Relaxed structures: P42/mbc PdSe(100) on Fm-3m Mg2Si(111)

2 cells of PdSe(100) on 9 of Mg2Si(111), with [011] along [10-1]; the film is strained by −0.3% and −4.6% in the plane and +2.8% along its normal. The learned potential PET-MAD placed the film on the substrate, for up to three pairs of terminations. DFT then relaxed up to 6 Å on each side of the interface, with the rest of the substrate held and the rest of the film rigid, and the same atoms of each slab alone.

The interface (126 Mg, 96 Pd, 96 Se and 63 Si atoms), relaxed in r2SCAN+rVV10:
381
Lattice="13.4105 0 0 -6.7053 11.6139 0 0 0 61.44" pbc="T T F"
Mg 0 2.583 6.853
Mg 4.47 2.583 6.853
Mg 8.94 2.583 6.853
Mg -2.235 6.455 6.853
Mg 2.235 6.455 6.853
Mg 6.705 6.455 6.853
Mg -4.47 10.326 6.853
Mg 0 10.326 6.853
Mg 4.47 10.326 6.853
Si 0 0.001 7.532
Si 4.47 0.001 7.532
Si 8.94 0.001 7.532
Si -2.235 3.872 7.532
Si 2.235 3.872 7.532
Si 6.705 3.872 7.532
Si -4.47 7.744 7.532
Si 0 7.744 7.532
Si 4.47 7.744 7.532
Mg 2.236 1.291 8.523
Mg 6.706 1.291 8.523
Mg 11.177 1.291 8.523
Mg 0.001 5.162 8.523
Mg 4.471 5.162 8.523
Mg 8.942 5.162 8.523
Mg -2.234 9.034 8.523
Mg 2.236 9.034 8.523
Mg 6.706 9.034 8.523
Mg 0.001 0 10.302
Mg 4.471 0 10.302
Mg 8.941 0 10.302
Mg -2.234 3.872 10.302
Mg 2.236 3.872 10.302
Mg 6.706 3.872 10.302
Mg -4.469 7.743 10.302
Mg 0.001 7.743 10.302
Mg 4.471 7.743 10.302
Si 2.236 1.291 11.235
Si 6.706 1.291 11.235
Si 11.176 1.291 11.235
Si 0 5.162 11.235
Si 4.471 5.162 11.235
Si 8.941 5.162 11.235
Si -2.235 9.034 11.235
Si 2.236 9.034 11.235
Si 6.706 9.034 11.235
Mg 0 2.581 12.131
Mg 4.47 2.581 12.131
Mg 8.94 2.581 12.131
Mg -2.235 6.452 12.131
Mg 2.235 6.452 12.131
Mg 6.705 6.452 12.131
Mg -4.47 10.323 12.131
Mg 0 10.323 12.131
Mg 4.47 10.323 12.131
Mg 2.235 1.29 13.956
Mg 6.705 1.29 13.956
Mg 11.175 1.29 13.956
Mg 0 5.162 13.956
Mg 4.47 5.162 13.956
Mg 8.94 5.162 13.956
Mg -2.235 9.033 13.956
Mg 2.235 9.033 13.956
Mg 6.705 9.033 13.956
Si 0 2.581 14.868
Si 4.47 2.581 14.868
Si 8.94 2.581 14.868
Si -2.235 6.452 14.868
Si 2.235 6.452 14.868
Si 6.705 6.452 14.868
Si -4.47 10.323 14.868
Si 0 10.323 14.868
Si 4.47 10.323 14.868
Mg 0 0 15.781
Mg 4.47 0 15.781
Mg 8.94 0 15.781
Mg -2.235 3.871 15.781
Mg 2.235 3.871 15.781
Mg 6.705 3.871 15.781
Mg -4.47 7.743 15.781
Mg 0 7.743 15.781
Mg 4.47 7.743 15.781
Mg 0 2.581 17.606
Mg 4.47 2.581 17.606
Mg 8.94 2.581 17.606
Mg -2.235 6.452 17.606
Mg 2.235 6.452 17.606
Mg 6.705 6.452 17.606
Mg -4.47 10.323 17.606
Mg 0 10.323 17.606
Mg 4.47 10.323 17.606
Si 0 0 18.518
Si 4.47 0 18.518
Si 8.94 0 18.518
Si -2.235 3.871 18.518
Si 2.235 3.871 18.518
Si 6.705 3.871 18.518
Si -4.47 7.743 18.518
Si 0 7.743 18.518
Si 4.47 7.743 18.518
Mg 2.235 1.29 19.431
Mg 6.705 1.29 19.431
Mg 11.175 1.29 19.431
Mg 0 5.162 19.431
Mg 4.47 5.162 19.431
Mg 8.94 5.162 19.431
Mg -2.235 9.033 19.431
Mg 2.235 9.033 19.431
Mg 6.705 9.033 19.431
Mg 0 0 21.256
Mg 4.47 0 21.256
Mg 8.94 0 21.256
Mg -2.235 3.871 21.256
Mg 2.235 3.871 21.256
Mg 6.705 3.871 21.256
Mg -4.47 7.743 21.256
Mg 0 7.743 21.256
Mg 4.47 7.743 21.256
Si 2.235 1.29 22.168
Si 6.705 1.29 22.168
Si 11.175 1.29 22.168
Si 0 5.162 22.168
Si 4.47 5.162 22.168
Si 8.94 5.162 22.168
Si -2.235 9.033 22.168
Si 2.235 9.033 22.168
Si 6.705 9.033 22.168
Mg 0 2.581 23.081
Mg 4.47 2.581 23.081
Mg 8.94 2.581 23.081
Mg -2.235 6.452 23.081
Mg 2.235 6.452 23.081
Mg 6.705 6.452 23.081
Mg -4.47 10.323 23.081
Mg 0 10.323 23.081
Mg 4.47 10.323 23.081
Mg 2.235 1.29 24.906
Mg 6.705 1.29 24.906
Mg 11.175 1.29 24.906
Mg 0 5.162 24.906
Mg 4.47 5.162 24.906
Mg 8.94 5.162 24.906
Mg -2.235 9.033 24.906
Mg 2.235 9.033 24.906
Mg 6.705 9.033 24.906
Si 0.004 2.584 25.789
Si 8.931 2.574 25.799
Si -2.215 6.449 25.768
Si -4.462 10.342 25.769
Si 4.46 10.318 25.801
Si 0.06 10.358 25.753
Si 4.516 2.599 25.855
Si 6.638 6.414 25.916
Si 2.274 6.483 25.855
Mg 8.9 7.718 26.59
Mg 4.481 0.012 26.727
Mg 9.069 0.075 26.651
Mg 11.106 3.83 26.722
Mg 2.248 3.877 26.725
Mg 0.014 7.742 26.724
Mg 6.637 11.575 26.725
Mg 6.833 3.822 26.885
Mg 4.491 7.878 26.887
Mg 0.082 10.364 28.312
Mg -0.117 2.517 28.498
Mg -2.316 6.435 28.468
Mg -4.524 10.264 28.467
Mg 4.573 2.603 28.608
Mg 2.297 6.532 28.605
Mg 6.538 6.36 28.841
Si 8.815 7.673 29.153
Si 11.086 3.837 29.4
Si 2.224 3.863 29.366
Si -0.091 7.879 29.438
Si -2.153 11.472 29.443
Si 6.63 11.558 29.404
Si 6.643 3.85 30.076
Si 4.414 7.703 30.072
Mg 2.278 1.254 30.216
Mg -0.016 5.217 30.21
Mg 8.906 2.356 30.297
Mg 4.251 10.411 30.31
Mg -2.694 8.77 30.523
Mg 9.132 5.486 30.61
Mg 7.086 9.042 30.613
Pd -0.393 10.092 30.677
Mg 4.338 5.088 31.009
Si 1.658 11.295 30.957
Mg 5.793 1.522 31.208
Mg 11.965 1.752 31.201
Mg 1.973 8.137 31.199
Pd 2.063 3.781 31.684
Se -2.374 6.946 32.405
Se -4.12 9.961 32.405
Se 0.946 1.117 32.468
Se -0.806 4.137 32.467
Pd 3.397 0.648 32.671
Pd 6.184 3.919 32.728
Pd 0.023 6.493 32.669
Pd 4.245 7.28 32.722
Pd 7.81 1.062 32.877
Pd 2.584 10.115 32.869
Se 9.912 2.344 32.954
Se 8.029 5.49 32.971
Se 6.526 8.098 32.972
Se 4.745 11.301 32.96
Pd 10.297 4.713 33.092
Pd 6.988 10.449 33.094
Se 3.973 2.933 33.171
Se 2.289 5.853 33.174
Se 0.427 8.823 33.269
Se -1.088 11.447 33.273
Pd 0.464 2.857 34.052
Pd -3.015 8.589 34.052
Pd 11.128 1.276 34.858
Pd 7.793 7.09 34.859
Se 5.961 4.11 35.345
Se 4.299 6.993 35.344
Se 7.631 1.165 35.454
Se 2.584 9.911 35.45
Pd 5.479 0.086 35.702
Pd 3.978 2.767 35.661
Pd 2.146 5.94 35.663
Pd 0.578 8.579 35.697
Se 1.759 1.754 35.769
Se 0.156 4.526 35.773
Se -1.644 7.553 35.752
Se -3.229 10.292 35.755
Pd -2.153 5.212 35.991
Pd -5.51 11.028 35.992
Pd 8.132 3.417 36.073
Pd 4.783 9.22 36.071
Se 10.495 2.963 36.548
Se 8.927 5.684 36.545
Se 5.568 11.495 36.543
Se 7.144 8.776 36.55
Pd 5.586 5.814 37.095
Pd 2.203 11.603 37.162
Pd 0.569 2.912 37.544
Pd -2.784 8.719 37.544
Se 5.533 0.103 38.145
Se 3.981 2.795 38.139
Se 2.18 5.91 38.145
Se 0.628 8.602 38.139
Pd 3.173 0.533 38.604
Pd -0.179 6.34 38.604
Pd 6.299 2.344 38.743
Pd 2.946 8.15 38.743
Pd 12.249 0.005 39.025
Pd 10.596 2.881 39.031
Pd 8.896 5.812 39.025
Pd 7.243 8.688 39.031
Se 8.553 1.535 39.059
Se 6.71 4.709 39.056
Se 5.2 7.342 39.059
Se 3.357 10.516 39.056
Se 0.961 1.207 39.214
Se -0.696 4.087 39.227
Se -2.391 7.014 39.214
Se -4.049 9.893 39.227
Pd 2.904 4.242 39.783
Pd -0.449 10.049 39.783
Pd 5.492 5.755 40.91
Pd 2.139 11.562 40.91
Se 12.438 0.102 41.469
Se 10.779 2.979 41.48
Se 9.085 5.909 41.469
Se 7.427 8.786 41.48
Se 3.187 2.651 41.634
Se 1.681 5.283 41.635
Se -0.165 8.457 41.634
Se -1.671 11.09 41.635
Pd 1.142 1.31 41.665
Pd -0.507 4.182 41.67
Pd -2.21 7.116 41.665
Pd -3.86 9.989 41.67
Pd 5.439 1.84 41.955
Pd 2.087 7.647 41.955
Pd 8.57 3.657 42.086
Pd 5.217 9.464 42.086
Se 6.207 4.083 42.548
Se 2.855 9.89 42.548
Se 7.76 1.398 42.551
Se 4.407 7.205 42.551
Pd 11.169 1.271 43.149
Pd 7.817 7.078 43.149
Pd 2.789 4.174 43.532
Pd -0.563 9.981 43.532
Se 1.177 1.179 44.132
Se -0.622 4.296 44.131
Se -2.175 6.986 44.132
Se -3.974 10.103 44.131
Pd 3.537 0.749 44.597
Pd 0.184 6.555 44.597
Pd 10.469 4.745 44.731
Pd 7.117 10.552 44.731
Pd 7.872 1.28 45.012
Se 10.061 2.379 45.046
Pd 6.173 4.21 45.018
Se 8.215 5.555 45.047
Pd 4.52 7.087 45.012
Se 6.709 8.186 45.046
Pd 2.82 10.017 45.018
Se 4.863 11.362 45.047
Se 5.751 0.076 45.199
Se 4.059 3.002 45.207
Se 2.399 5.883 45.199
Se 0.707 8.809 45.207
Pd 0.46 2.847 45.775
Pd -2.893 8.654 45.775
Pd 11.283 1.337 46.9
Pd 7.931 7.144 46.9
Se 7.686 1.182 47.456
Se 5.991 4.112 47.466
Se 4.334 6.989 47.456
Se 2.639 9.919 47.466
Se 1.681 1.805 47.627
Se 0.172 4.439 47.623
Pd 2.214 5.787 47.649
Se -1.671 7.612 47.627
Se -3.18 10.246 47.623
Pd -1.139 11.593 47.649
Pd 3.868 2.909 47.654
Pd 0.515 8.716 47.654
Pd -2.078 5.248 47.939
Pd -5.43 11.055 47.939
Pd 8.2 3.433 48.078
Pd 4.848 9.24 48.078
Se 10.562 3.01 48.536
Se 9.011 5.696 48.538
Se 7.209 8.817 48.536
Se 5.659 11.503 48.538
Pd 8.95 0.008 49.139
Pd 5.597 5.815 49.139
Pd 0.569 2.912 49.518
Pd -2.784 8.719 49.518
Se 5.51 0.09 50.111
Se 3.942 2.805 50.115
Se 2.158 5.897 50.111
Se 0.589 8.612 50.115
Pd 3.148 0.535 50.557
Pd -0.204 6.342 50.557
Pd 6.265 2.334 50.698
Pd 2.912 8.141 50.698
Se 8.521 1.544 51.003
Pd 10.538 2.971 51.026
Se 6.714 4.68 51.004
Pd 8.956 5.71 51.026
Se 5.168 7.351 51.003
Pd 7.185 8.778 51.026
Se 3.362 10.486 51.004
Pd 5.603 11.517 51.026
Se 0.939 1.2 51.139
Se -0.728 4.096 51.138
Se -2.413 7.007 51.139
Se -4.081 9.903 51.138
Pd 2.889 4.259 51.794
Pd -0.464 10.066 51.794
Pd 5.29 5.642 52.76
Pd 1.937 11.449 52.76
Se 12.553 0.081 53.496
Pd 1.405 1.168 53.522
Se 10.812 3.107 53.493
Pd -0.524 4.52 53.519
Se 9.2 5.888 53.496
Pd -1.947 6.975 53.522
Se 7.459 8.914 53.493
Pd -3.876 10.327 53.519
Pd 5.598 1.962 53.634
Se 3.272 2.674 53.633
Se 1.708 5.394 53.631
Pd 2.245 7.769 53.634
Se -0.08 8.481 53.633
Se -1.645 11.201 53.631
Pd 8.511 3.63 54.044
Pd 5.159 9.437 54.044
Pd 10.476 0.901 54.311
Pd 7.123 6.708 54.311
Se 7.843 1.307 54.619
Se 6.175 4.229 54.629
Se 4.491 7.114 54.619
Se 2.822 10.036 54.629

The strained slab of P42/mbc PdSe(100) alone (96 Pd and 96 Se atoms), relaxed in r2SCAN+rVV10:
192
Lattice="13.4105 0 0 -6.7053 11.6139 0 0 0 35.84" pbc="T T F"
Se 1.092 1.29 6.653
Se -0.59 4.208 6.655
Se -2.261 7.097 6.653
Se -3.942 10.015 6.655
Pd 2.105 3.83 6.864
Pd -1.248 9.637 6.864
Pd 3.461 0.733 7.159
Pd 0.108 6.54 7.159
Pd 10.577 4.84 7.599
Pd 7.225 10.647 7.599
Se 10.039 2.467 7.661
Se 8.25 5.557 7.657
Se 6.686 8.274 7.661
Se 4.897 11.364 7.657
Se 5.753 0.187 7.78
Pd 7.85 1.524 7.788
Se 4.127 2.996 7.774
Pd 6.336 4.138 7.787
Se 2.4 5.994 7.78
Pd 4.498 7.331 7.788
Se 0.774 8.803 7.774
Pd 2.983 9.945 7.787
Pd 0.302 2.775 8.486
Pd -3.05 8.582 8.486
Pd 11.268 1.364 9.471
Pd 7.915 7.171 9.471
Pd 5.544 0.019 10.245
Se 7.643 1.214 10.157
Pd 3.894 2.874 10.241
Se 5.978 4.095 10.156
Pd 2.192 5.826 10.245
Se 4.291 7.021 10.157
Pd 0.542 8.681 10.241
Se 2.625 9.902 10.156
Se 1.692 1.804 10.251
Se 0.16 4.457 10.258
Se -1.661 7.611 10.251
Se -3.193 10.264 10.258
Pd -2.083 5.266 10.576
Pd -5.435 11.073 10.576
Pd 8.207 3.463 10.692
Pd 4.854 9.27 10.692
Se 8.998 5.723 11.147
Se 5.645 11.53 11.147
Se 10.561 3.022 11.154
Se 7.208 8.829 11.154
Pd 8.99 0.041 11.737
Pd 5.638 5.848 11.737
Pd 0.567 2.917 12.121
Pd -2.786 8.724 12.121
Se 5.531 0.108 12.723
Se 3.979 2.799 12.717
Se 2.178 5.915 12.723
Se 0.627 8.606 12.717
Pd 3.172 0.538 13.182
Pd -0.181 6.345 13.182
Pd 6.297 2.348 13.32
Pd 2.945 8.155 13.32
Pd 12.247 0.01 13.603
Se 8.551 1.54 13.637
Pd 10.594 2.886 13.609
Se 6.708 4.714 13.634
Pd 8.895 5.817 13.603
Se 5.198 7.347 13.637
Pd 7.241 8.693 13.609
Se 3.356 10.521 13.634
Se 0.959 1.212 13.792
Se -0.698 4.091 13.805
Se -2.393 7.019 13.792
Se -4.051 9.898 13.805
Pd 2.902 4.247 14.361
Pd -0.451 10.053 14.361
Pd 5.49 5.759 15.488
Pd 2.138 11.566 15.488
Se 12.436 0.107 16.047
Se 9.084 5.914 16.047
Se 10.777 2.984 16.058
Se 7.425 8.791 16.058
Pd 1.141 1.314 16.243
Se 3.185 2.655 16.212
Pd -0.509 4.187 16.248
Se 1.68 5.288 16.213
Pd -2.212 7.121 16.243
Se -0.167 8.462 16.212
Pd -3.861 9.994 16.248
Se -1.673 11.095 16.213
Pd 5.437 1.845 16.532
Pd 2.085 7.652 16.532
Pd 8.568 3.662 16.664
Pd 5.215 9.469 16.664
Se 7.758 1.402 17.129
Se 6.206 4.088 17.126
Se 4.406 7.209 17.129
Se 2.853 9.895 17.126
Pd 11.168 1.276 17.727
Pd 7.815 7.083 17.727
Pd 2.788 4.179 18.11
Pd -0.565 9.986 18.11
Se 1.175 1.184 18.71
Se -0.624 4.301 18.709
Se -2.177 6.991 18.71
Se -3.976 10.107 18.709
Pd 3.535 0.753 19.175
Pd 0.182 6.56 19.175
Pd 10.467 4.75 19.309
Pd 7.115 10.556 19.309
Pd 7.871 1.285 19.59
Se 10.059 2.384 19.624
Pd 6.171 4.215 19.596
Se 8.214 5.559 19.625
Pd 4.518 7.092 19.59
Se 6.707 8.191 19.624
Pd 2.819 10.022 19.596
Se 4.861 11.367 19.625
Se 5.749 0.081 19.777
Se 4.058 3.007 19.785
Se 2.397 5.888 19.777
Se 0.705 8.814 19.785
Pd 0.458 2.852 20.353
Pd -2.895 8.659 20.353
Pd 11.281 1.342 21.477
Pd 7.929 7.149 21.477
Se 7.684 1.186 22.034
Se 5.99 4.116 22.044
Se 4.332 6.993 22.034
Se 2.637 9.923 22.044
Se 1.68 1.81 22.205
Pd 3.866 2.913 22.232
Se 0.171 4.444 22.201
Pd 2.212 5.791 22.227
Se -1.673 7.617 22.205
Pd 0.513 8.72 22.232
Se -3.182 10.251 22.201
Pd -1.141 11.598 22.227
Pd -2.079 5.253 22.517
Pd -5.432 11.059 22.517
Pd 8.199 3.438 22.656
Pd 4.846 9.245 22.656
Se 10.56 3.015 23.114
Se 9.009 5.701 23.116
Se 7.207 8.822 23.114
Se 5.657 11.508 23.116
Pd 8.948 0.012 23.717
Pd 5.595 5.819 23.717
Pd 0.567 2.917 24.096
Pd -2.786 8.724 24.096
Se 5.508 0.095 24.689
Se 3.94 2.81 24.692
Se 2.156 5.902 24.689
Se 0.587 8.617 24.692
Pd 3.146 0.54 25.134
Pd -0.206 6.347 25.134
Pd 6.263 2.338 25.276
Pd 2.91 8.146 25.276
Se 8.519 1.549 25.581
Pd 10.536 2.976 25.604
Se 6.712 4.684 25.582
Pd 8.954 5.715 25.604
Se 5.166 7.356 25.581
Pd 7.183 8.783 25.604
Se 3.36 10.491 25.582
Pd 5.601 11.522 25.604
Se 0.938 1.205 25.717
Se -0.73 4.101 25.716
Se -2.415 7.011 25.717
Se -4.083 9.908 25.716
Pd 2.887 4.264 26.372
Pd -0.466 10.071 26.372
Pd 5.288 5.647 27.338
Pd 1.935 11.454 27.338
Se 12.551 0.086 28.074
Pd 1.404 1.173 28.099
Se 10.81 3.112 28.071
Pd -0.526 4.525 28.097
Se 9.198 5.893 28.074
Pd -1.949 6.98 28.099
Se 7.457 8.919 28.071
Pd -3.878 10.332 28.097
Pd 5.596 1.967 28.212
Se 3.271 2.679 28.211
Se 1.706 5.399 28.209
Pd 2.244 7.774 28.212
Se -0.082 8.486 28.211
Se -1.647 11.206 28.209
Pd 8.51 3.635 28.622
Pd 5.157 9.442 28.622
Pd 10.474 0.906 28.889
Pd 7.121 6.713 28.889
Se 7.842 1.312 29.197
Se 6.173 4.234 29.207
Se 4.489 7.119 29.197
Se 2.82 10.04 29.207
